Relaxed crystal structures

TaReTe2 (P-6), relaxed in r2SCAN+rVV10:
{"group": "P-6", "cell": {"a": 9.138, "c": 4.529}, "sites": [["Te", "3j", 0.4008, 0.1193, 0], ["Re", "3j", 0.8095, 0.9432, 0], ["Te", "3k", 0.5929, 0.8792, 0.5], ["Ta", "3k", 0.1989, 0.0577, 0.5]]}

LiIrTe2 (P-3m1), relaxed in r2SCAN+rVV10:
{"group": "P-3m1", "cell": {"a": 4.096, "c": 5.929}, "sites": [["Ir", "1a", 0, 0, 0], ["Li", "1b", 0, 0, 0.5], ["Te", "2d", "1/3", "2/3", 0.2171]]}

YAuTe2 (P-3m1), relaxed in r2SCAN+rVV10:
{"group": "P-3m1", "cell": {"a": 4.343, "c": 6.793}, "sites": [["Y", "1a", 0, 0, 0], ["Au", "1b", 0, 0, 0.5], ["Te", "2d", "1/3", "2/3", 0.2632]]}

NaTlTe2 (I4/m), relaxed in r2SCAN+rVV10:
{"group": "I4/m", "cell": {"a": 12.717, "c": 6.137}, "sites": [["Na", "8h", 0.0785, 0.2308, 0], ["Tl", "8h", 0.2689, 0.4233, 0], ["Te", "4c", 0, 0.5, 0], ["Te", "4e", 0, 0, 0.2308], ["Te", "8h", 0.1628, 0.6712, 0]]}

TlAcTe2 (Fm-3m), relaxed in optB88-vdW:
{"group": "Fm-3m", "cell": {"a": 8.135}, "sites": [["Ac", "4a", 0, 0, 0], ["Tl", "4b", 0.5, 0.5, 0.5], ["Te", "8c", 0.25, 0.25, 0.25]]}

TlAcTe2 (R-3m), relaxed in optB88-vdW:
{"group": "R-3m", "cell": {"a": 4.798, "c": 24.247}, "sites": [["Ac", "3a", 0, 0, 0], ["Tl", "3b", 0, 0, 0.5], ["Te", "6c", 0, 0, 0.2562]]}

RbTlTe2 (I-4), relaxed in r2SCAN+rVV10:
{"group": "I-4", "cell": {"a": 13.442, "c": 6.397}, "sites": [["Rb", "8g", 0.0812, 0.2279, 0.0092], ["Tl", "8g", 0.2656, 0.4218, -0.0074], ["Te", "4e", 0, 0, 0.2843], ["Te", "4f", 0, 0.5, 0.0301], ["Te", "8g", 0.1642, 0.6553, -0.0109]]}
